Relaxed structures: Ag(001) on V2C(110) (ζ-Fe2N structure)

The metal film is strained to fit the substrate, and the learned potential PET-MAD placed it. DFT then relaxed the substrate's upper half and the film's two nearest planes, with the rest of the film rigid.

The strained film alone (36 Ag atoms), relaxed in r2SCAN+rVV10:
36
Lattice="-7.2856 4.994 0 -7.2856 -4.994 0 0 0 28.8906" pbc="T T F"
Ag -5.478 -3.692 16.717
Ag -7.907 -2.007 16.696
Ag -3.728 -1.262 16.691
Ag -10.331 -0.361 16.705
Ag -6.173 0.39 16.672
Ag -8.62 2.05 16.686
Ag -1.074 0.087 17.106
Ag -3.505 1.742 17.094
Ag -5.952 3.391 17.078
Ag -5.831 -1.637 18.666
Ag -8.264 0.039 18.689
Ag -10.692 1.692 18.698
Ag -8.764 -2.876 19.148
Ag -11.193 -1.223 19.149
Ag -5.615 1.434 19.146
Ag -3.191 -0.228 19.154
Ag -13.625 0.44 19.154
Ag -8.04 3.103 19.155
Ag -6.793 -2.656 21.195
Ag -9.222 -0.991 21.195
Ag -5.174 -0.436 21.195
Ag -1.127 0.119 21.195
Ag -11.65 0.674 21.195
Ag -7.603 1.229 21.195
Ag -3.555 1.783 21.195
Ag -10.031 2.893 21.195
Ag -5.984 3.448 21.195
Ag -8.817 -2.933 23.232
Ag -4.77 -2.378 23.232
Ag -11.246 -1.268 23.232
Ag -7.198 -0.714 23.232
Ag -3.151 -0.159 23.232
Ag -13.674 0.396 23.232
Ag -9.627 0.951 23.232
Ag -5.579 1.506 23.232
Ag -8.008 3.171 23.232

The substrate's slab alone (24 C and 48 V atoms), relaxed in r2SCAN+rVV10:
72
Lattice="-7.2856 4.994 0 -7.2856 -4.994 0 0 0 28.8906" pbc="T T F"
V -6.988 -4.635 5.5
V -6.988 0.359 5.5
V -10.632 2.138 5.5
V -3.346 2.138 5.5
C -6.268 -1.317 5.989
C -9.911 -1.181 5.989
C -2.626 -1.181 5.989
C -6.268 3.677 5.989
V -8.106 -2.036 6.362
V -11.749 -0.463 6.363
V -4.463 -0.463 6.363
V -8.106 2.958 6.362
C -7.427 -3.745 7.144
V -5.611 -2.884 7.074
V -9.254 0.386 7.074
V -1.969 0.386 7.074
C -11.069 1.248 7.144
C -7.427 1.249 7.144
C -3.784 1.248 7.144
V -5.611 2.11 7.074
V -10.301 -2.076 7.968
V -13.944 -0.422 7.967
V -6.658 -0.422 7.967
V -10.301 2.918 7.968
V -7.798 -2.879 8.883
V -11.441 0.382 8.883
V -4.155 0.382 8.883
V -7.798 2.115 8.883
V -5.213 -2.118 9.702
V -8.856 -0.379 9.702
V -1.571 -0.379 9.702
V -5.213 2.876 9.702
C -10.691 -1.249 9.756
C -7.049 -1.249 9.756
C -3.406 -1.249 9.756
C -7.048 3.746 9.756
C -8.194 -3.757 10.649
C -8.194 1.237 10.649
C -11.836 1.259 10.649
C -4.551 1.259 10.649
V -10.016 -2.874 10.708
V -13.659 0.377 10.708
V -6.373 0.377 10.708
V -10.016 2.12 10.708
V -7.437 -2.12 11.519
V -11.079 -0.377 11.519
V -3.794 -0.377 11.519
V -7.437 2.874 11.519
V -4.935 -2.915 12.439
V -8.578 0.417 12.439
V -1.292 0.417 12.439
V -4.935 2.079 12.439
V -9.626 -2.11 13.331
C -7.809 -1.252 13.258
C -11.452 -1.245 13.259
C -4.167 -1.245 13.259
V -13.269 -0.387 13.331
V -5.983 -0.387 13.331
V -9.626 2.884 13.331
C -7.809 3.742 13.258
V -7.123 -2.96 14.039
V -10.766 0.462 14.039
V -3.481 0.462 14.039
V -7.123 2.034 14.039
C -8.961 -3.678 14.415
C -12.604 1.181 14.415
C -5.319 1.181 14.415
C -8.961 1.316 14.415
V -4.598 -2.139 14.904
V -8.24 -0.359 14.903
V -0.954 -0.359 14.903
V -4.598 2.856 14.904

The strained film alone (36 Ag atoms), relaxed in r2SCAN+rVV10:
36
Lattice="-7.2856 4.994 0 -7.2856 -4.994 0 0 0 28.8906" pbc="T T F"
Ag -6.769 -3.489 17.065
Ag -9.197 -1.824 17.065
Ag -5.15 -1.269 17.065
Ag -1.102 -0.714 17.065
Ag -11.626 -0.159 17.065
Ag -7.578 0.396 17.065
Ag -3.531 0.951 17.065
Ag -10.007 2.06 17.065
Ag -5.959 2.615 17.065
Ag -8.792 -3.767 19.132
Ag -4.744 -3.212 19.132
Ag -11.221 -2.102 19.132
Ag -7.173 -1.547 19.132
Ag -3.125 -0.993 19.132
Ag -13.649 -0.438 19.132
Ag -9.602 0.117 19.132
Ag -5.554 0.672 19.132
Ag -7.983 2.337 19.132
Ag -6.768 -3.49 21.242
Ag -9.196 -1.825 21.242
Ag -5.149 -1.27 21.242
Ag -1.101 -0.715 21.242
Ag -11.625 -0.16 21.242
Ag -7.577 0.394 21.242
Ag -3.53 0.949 21.242
Ag -10.006 2.059 21.242
Ag -5.958 2.614 21.242
Ag -8.792 -3.767 23.28
Ag -4.744 -3.212 23.28
Ag -11.22 -2.103 23.28
Ag -7.173 -1.548 23.28
Ag -3.125 -0.993 23.28
Ag -13.649 -0.438 23.28
Ag -9.601 0.117 23.28
Ag -5.554 0.672 23.28
Ag -7.982 2.337 23.28
